Relaxed structures from a DFT study of a regular O atom near the interface of amorphous SiO2 on amorphous InGaZnO4 (model 2)

They can include metastable forms and reference structures, such as a clean host or a free molecule. Learned potentials proposed many of the starting structures, and made any amorphous part.

A reaction's end (Ga20HIn20O150Si35Zn20, charge +1), relaxed in HSE06:
246
Lattice="11 0 0 0 11 0 0 0 26.7144" pbc="T T T"
In 8.356 5.68 0.048
O 6.961 1.387 0.142
In 0.012 9.035 0.071
O 3.54 9.068 0.117
Zn 9.018 1.135 0.207
O 7.235 3.886 0.516
Zn 10.713 3.499 0.619
O 6.728 6.861 0.716
O 6.838 9.429 0.909
Zn 5.888 0.085 0.957
O 9.764 10.545 0.979
Ga 2.552 10.536 1.103
Zn 2.693 7.583 1.231
O 9.791 7.845 1.331
O 9.502 2.387 1.741
Zn 2.336 2.587 1.742
O 3.994 6.277 1.714
O 4.235 0.022 1.802
O 1.475 9.181 1.806
O 0.978 4.081 2.027
O 1.637 0.867 2.145
O 9.057 5.324 2.052
Zn 10.737 6.529 2.324
In 8.534 9.228 2.264
Zn 10.564 0.753 2.427
In 7.909 3.429 2.587
In 5.76 6.665 2.588
O 1.514 6.843 2.941
O 3.512 3.364 2.983
In 2.879 5.289 3.21
O 6.607 2.032 3.383
O 7.483 7.649 3.447
Ga 4.556 10.281 3.487
O 8.935 10.82 3.528
O 6.769 5.082 3.646
Ga 1.637 8.6 3.635
O 3.53 8.778 3.737
In 0.098 3.638 3.842
Ga 8.507 5.987 3.799
O 6.354 10.207 3.773
Zn 4.811 2.422 4.024
O 0.163 1.659 4.224
Zn 1.912 0.831 4.253
Ga 7.368 0.675 4.403
O 9.16 4.061 4.374
O 4.457 6.288 4.428
O 10.089 6.7 4.398
O 3.855 0.648 4.504
O 0.917 10.021 4.611
Zn 10.089 0.125 5.139
O 1.552 4.672 5.092
Zn 6.881 8.695 5.112
Ga 5.747 5.168 5.33
Ga 3.717 7.74 5.464
O 1.786 7.801 5.548
O 8.612 1.351 5.636
O 4.574 3.684 5.595
O 5.027 9.035 5.98
Ga 2.78 3.649 6.138
In 0.254 6.369 6.103
O 6.642 6.745 6.149
O 8.3 9.579 6.107
O 6.154 0.989 6.262
O 2.356 1.843 6.286
In 9.005 3.255 6.38
O 7.05 4.246 6.417
In 4.3 0.095 6.519
Ga 1.093 9.507 6.459
O 10.997 0 6.915
O 3.947 6.717 7.05
O 9.546 5.336 7.093
Zn 7.84 0.398 7.27
Zn 6.147 2.714 7.275
Ga 7.734 5.812 7.335
O 2.692 9.909 7.267
Ga 0.88 1.522 7.399
O 10.85 3.037 7.375
O 10.866 8.35 7.444
Zn 5.549 7.768 7.498
Ga 9.048 8.851 7.573
O 2.811 4.143 7.897
O 8.044 2.291 8.127
O 1.048 6.123 8.178
Ga 2.95 5.972 8.368
O 8.214 7.417 8.366
O 4.397 0.639 8.599
Zn 10.909 4.559 8.577
O 8.366 10.137 8.781
Zn 3.314 2.531 8.877
O 5.406 3.094 9.02
O 1.624 1.496 9.086
O 7.167 5.29 9.086
O 5.411 8.748 9.078
Ga 0.638 7.834 9.225
In 3.539 9.723 9.165
O 2.55 7.767 9.566
Ga 8.594 2.724 9.8
O 4.131 5.765 9.835
Ga 8.686 6.213 9.836
Ga 5.632 4.679 9.929
O 0.485 9.591 10.032
Zn 9.83 10.599 10
O 9.48 4.415 10.131
O 9.936 1.531 10.206
O 10.307 7.098 10.259
In 7.047 9.002 10.265
In 5.278 1.372 10.397
Ga 0.669 2.02 10.533
O 3.7 2.659 10.857
O 1.041 3.808 10.919
O 7.351 2.187 11.101
Ga 3.657 7.104 11.135
O 3.462 10.582 11.051
O 7.849 7.167 11.203
O 6.087 10.66 11.294
O 8.713 9.765 11.515
Ga 2.747 3.92 11.68
In 1.546 10.124 11.727
O 5.902 4.782 11.772
Zn 10.573 4.705 11.898
O 5.247 7.874 11.898
O 0.9 1.108 12.104
O 2.961 5.7 12.259
In 9.62 7.973 12.251
O 2.668 8.287 12.295
In 7.646 0.437 12.391
Zn 6.894 3.406 12.675
In 4.388 9.678 12.715
In 6.633 6.463 12.778
O 10.722 6.323 12.87
Zn 1.43 7.042 13.125
O 0.245 9.099 13.27
O 6.203 1.82 13.481
O 2.644 3.428 13.459
O 10.344 3.43 13.607
O 8.057 4.702 13.608
O 2.381 10.522 13.8
In 0.996 2.109 13.876
O 8.104 7.581 13.88
O 8.842 0.611 13.953
O 5.541 10.465 14.202
In 3.469 5.106 14.267
O 5.235 6.29 14.471
Si 1.074 9.88 14.454
Si 9.188 4.044 14.574
Si 5.61 0.983 14.741
O 0.109 0.072 15.016
O 2.153 6.513 15.068
O 4.161 1.562 15.195
Si 9.482 10.916 15.214
Si 8.114 8.078 15.409
O 8.393 2.998 15.523
O 9.022 9.392 15.462
O 1.651 2.499 15.729
O 9.918 4.995 15.735
O 1.358 8.913 15.716
Si 5.235 7.288 15.775
O 3.962 8.294 15.755
O 6.562 8.164 15.892
Si 2.447 7.785 16.024
O 6.573 1.163 16.051
Si 3.18 2.419 16.115
O 3.905 3.988 16.173
Si 7.972 1.811 16.528
O 9.134 0.699 16.575
O 8.752 7.122 16.562
Si 9.415 5.767 17.034
O 4.934 6.289 17.017
Si 4.742 4.737 17.398
O 3.191 1.904 17.634
O 6.189 4.107 17.576
O 2.211 7.443 17.606
H 0.525 6.698 17.67
O 7.941 2.364 18.052
O 8.595 4.952 18.13
O 10.726 6.288 18.081
O 0.766 0.742 18.377
Si 7.477 3.822 18.514
Si 2.046 1.719 18.742
O 3.904 4.589 18.746
O 1.429 3.141 19.221
Si 2.554 7.865 19.158
O 9.892 9.728 19.229
O 2.979 9.389 19.39
Si 10.876 0.015 19.532
Si 10.878 6.526 19.85
O 3.698 6.955 19.779
O 2.913 1.02 19.92
O 1.175 7.445 19.9
O 7.192 3.894 20.079
Si 3.841 5.399 20.151
O 9.953 1.099 20.318
O 0.054 5.044 20.42
O 9.668 7.4 20.407
Si 2.58 10.548 20.48
Si 1.257 3.93 20.618
Si 9.289 8.991 20.584
O 0.985 10.448 20.58
O 7.711 9.039 20.944
O 2.582 4.797 20.95
O 5.188 5.321 20.97
Si 6.462 4.455 21.415
Si 9.421 0.574 21.769
O 1.015 2.836 21.763
O 9.85 9.96 21.799
O 7.804 0.519 21.866
O 3.234 10.397 21.912
O 7.432 5.435 22.203
Si 7.27 10.001 22.217
O 5.894 3.217 22.264
O 5.685 9.862 22.302
O 10.066 1.508 22.903
Si 4.415 10.574 22.984
Si 0.483 2.251 23.175
O 4.844 1.085 23.325
O 8.826 7.398 23.34
O 9.678 5.008 23.377
Si 8.301 5.865 23.494
Si 5.301 2.595 23.613
O 7.889 9.723 23.691
O 1.394 1.206 24.02
O 3.958 3.343 24.174
O 0.494 3.479 24.197
O 0.977 5.995 24.286
O 3.906 9.881 24.331
Si 8.895 8.642 24.38
Si 10.809 4.892 24.498
O 6.45 2.751 24.749
O 3.251 7.336 24.797
O 10.329 9.136 24.843
O 7.568 5.592 24.869
Si 2.091 6.372 25.397
Si 4.024 8.651 25.362
O 5.608 8.327 25.455
Si 1.213 1.272 25.651
Si 3.472 3.512 25.706
O 8.178 8.141 25.77
O 2.794 4.959 25.909
O 10.233 4.895 26.028
O 10.789 1.834 26.164
O 2.374 2.375 26.238
O 1.548 10.82 26.259
Si 6.356 2.841 26.37
Si 6.768 8.214 26.542
O 1.339 7.147 26.591
O 4.759 3.144 26.657
